Relaxed surfaces of ReOs3Ir3 (P63/m)

Miller indices refer to the conventional cell with roughly a = 7.2 Å, c = 4.3 Å. A slab's termination, or an adsorbate's site, needn't be the most stable one. Unless it was free, the lattice is the bulk crystal's, which may come from another functional.

A (0001) slab with O added as an adsorbate (12 Ir, 1 O, 12 Os and 4 Re atoms), relaxed in RPBE with the first 14 atoms held:
29
Lattice="7.3323 0 0 -3.6662 6.35 0 0 0 21.0916" pbc="T T F"
Ir 3.132 0.581 6.049
Ir 5.263 2.421 6.049
Ir 2.604 3.347 6.049
Os 0.485 1.465 6.076
Re 0 4.233 6.111
Os -2.64 5.197 6.076
Os 2.155 6.037 6.076
Os 1.566 0.325 8.197
Os 6.267 1.194 8.197
Re 3.666 2.117 8.179
Ir 1.056 2.995 8.212
Ir -1.6 3.938 8.212
Os 3.165 4.831 8.197
Ir 0.545 5.767 8.212
Ir 3.128 0.604 10.368
Os 0.511 1.522 10.396
Ir 5.247 2.406 10.368
Ir 2.626 3.34 10.367
Re 0.001 4.233 10.425
Os -2.602 5.147 10.396
Os 2.093 6.03 10.395
Os 1.502 0.309 12.496
Os 6.315 1.145 12.496
Ir 1.025 3.007 12.54
Ir -1.574 3.959 12.54
Os 3.185 4.895 12.496
Ir 0.551 5.734 12.54
Re 3.668 2.117 12.935
O 3.668 2.116 14.635

A (0001) slab with O added as an adsorbate (12 Ir, 1 O, 12 Os and 4 Re atoms), relaxed in RPBE with the first 14 atoms held:
29
Lattice="7.3323 0 0 -3.6662 6.35 0 0 0 21.0916" pbc="T T F"
Ir 3.132 0.581 6.049
Ir 5.263 2.421 6.049
Ir 2.604 3.347 6.049
Os 0.485 1.465 6.076
Re 0 4.233 6.111
Os -2.64 5.197 6.076
Os 2.155 6.037 6.076
Os 1.566 0.325 8.197
Os 6.267 1.194 8.197
Re 3.666 2.117 8.179
Ir 1.056 2.995 8.212
Ir -1.6 3.938 8.212
Os 3.165 4.831 8.197
Ir 0.545 5.767 8.212
Ir 3.117 0.588 10.369
Os 0.514 1.497 10.394
Ir 5.257 2.404 10.381
Ir 2.617 3.345 10.379
Re 0.001 4.259 10.419
Os -2.593 5.176 10.407
Os 2.087 6.022 10.398
Os 6.363 1.186 12.506
Re 3.677 2.197 12.53
Ir 0.996 3.049 12.519
Ir -1.613 3.863 12.546
Os 3.169 4.864 12.515
Os 1.434 0.279 12.583
Ir 0.608 5.693 12.607
O 3.085 0.751 13.724

A (0001) slab (12 Ir, 12 Os and 4 Re atoms), relaxed in RPBE with the first 14 atoms held:
28
Lattice="7.3323 0 0 -3.6662 6.35 0 0 0 21.0916" pbc="T T F"
Ir 3.132 0.581 6.049
Ir 5.263 2.421 6.049
Ir 2.604 3.347 6.049
Os 0.485 1.465 6.076
Re 0 4.233 6.111
Os -2.64 5.197 6.076
Os 2.155 6.037 6.076
Os 1.566 0.325 8.197
Os 6.267 1.194 8.197
Re 3.666 2.117 8.179
Ir 1.056 2.995 8.212
Ir -1.6 3.938 8.212
Os 3.165 4.831 8.197
Ir 0.545 5.767 8.212
Ir 3.121 0.583 10.382
Os 0.502 1.517 10.397
Ir 5.268 2.411 10.382
Ir 2.611 3.356 10.382
Re 0.001 4.233 10.415
Os -2.602 5.157 10.397
Os 2.102 6.026 10.397
Os 1.51 0.309 12.515
Os 6.311 1.152 12.515
Re 3.668 2.117 12.478
Ir 1.064 3.001 12.543
Ir -1.598 3.928 12.543
Os 3.181 4.888 12.515
Ir 0.536 5.77 12.543
